Relaxed point defects in SbAs4B5O20 (I-4)

Each is one defect in a periodic cell, named by the atoms that it adds and removes. Nearby atoms may have rearranged, and its site needn't be the most stable one. Unless it was free, the lattice is the bulk crystal's, which may come from another functional.

One O vacancy (As12B15O59Sb3), relaxed in r2SCAN:
89
Lattice="0 10.1472 0 -10.1472 0 0 15.2208 -15.2208 10.2996" pbc="T T T"
As -8.08 4.106 0.009
As -2.009 6.087 0.025
Sb 0.257 0.106 0.183
O -2.805 2.786 0.816
O -7.327 7.348 0.808
O -4.925 -1.247 0.869
O -1.23 -0.908 0.913
O -5.193 1.193 0.899
O -6.905 4.92 0.891
O -3.202 5.225 0.869
O 0.899 3.37 1.05
O -0.853 6.811 1.003
B -3.014 3.984 1.631
B -1.051 -2.035 1.716
B -5.042 -0.036 1.677
B -7.124 6.182 1.661
B 1.095 2.44 2.043
O 2.365 2.083 2.394
O -4.194 3.758 2.441
O -1.771 4.2 2.436
O 1.8 5.943 2.45
O -5.929 6.411 2.447
O 0.203 -1.86 2.537
O -6.285 -0.199 2.49
O -3.844 0.111 2.5
O -2.234 -2.264 2.603
O -0.034 1.973 2.693
Sb -5.058 -5.062 3.441
As 1.016 -3.047 3.403
As -3.027 -1.037 3.429
As 3.085 0.924 3.456
As -1.065 3.108 3.489
O -2.289 2.257 4.247
O 2.263 -2.283 4.256
O -1.865 -0.167 4.303
O 1.857 0.152 4.302
O 0.134 -6.266 4.381
O 3.738 -5.967 4.373
O 6.417 -4.203 4.438
O -0.128 -3.835 4.359
O 5.966 -1.782 4.41
O 4.188 1.769 4.385
B 2.067 -1.111 5.106
B -2.099 1.046 5.098
B 3.965 -7.143 5.196
B 0.012 -5.033 5.192
B 6.172 -2.993 5.219
O 5.216 -6.954 5.946
O 0.856 -1.32 5.872
O 3.284 -0.893 5.892
O 6.811 0.855 5.856
O -0.912 1.294 5.895
O 2.77 -7.332 6.013
O -1.215 -5.188 5.97
O 1.232 -4.919 5.98
O 4.918 -3.207 5.966
O 7.359 -2.796 6.063
As 6.062 -8.126 6.83
Sb 10.132 -10.16 6.892
As 2.035 -6.086 6.907
As 8.105 -4.058 6.91
As 4.061 -2.053 6.858
O 7.318 -7.335 7.621
O 3.252 -5.288 7.734
O 6.905 -4.897 7.724
O 2.845 -2.854 7.691
O 5.22 -11.372 7.769
O 4.918 -8.935 7.767
O 8.826 -11.043 7.906
O 11.471 -9.282 7.854
O 11.022 -6.863 7.855
O 9.26 -3.317 7.897
B 7.057 -6.17 8.507
B 5.056 -10.157 8.566
B 11.228 -8.087 8.649
B 3.099 -4.06 8.564
B 9.083 -12.248 8.683
O 5.89 -6.37 9.248
O 8.334 -5.95 9.289
O 11.952 -4.25 9.305
O 4.242 -3.854 9.334
O 10.328 -12.043 9.436
O 3.85 -10.297 9.38
O 6.295 -10.005 9.384
O 9.958 -8.3 9.387
O 7.876 -12.424 9.549
O 12.402 -7.902 9.503
As 9.12 -7.096 10.233
As 11.2 -13.245 10.26
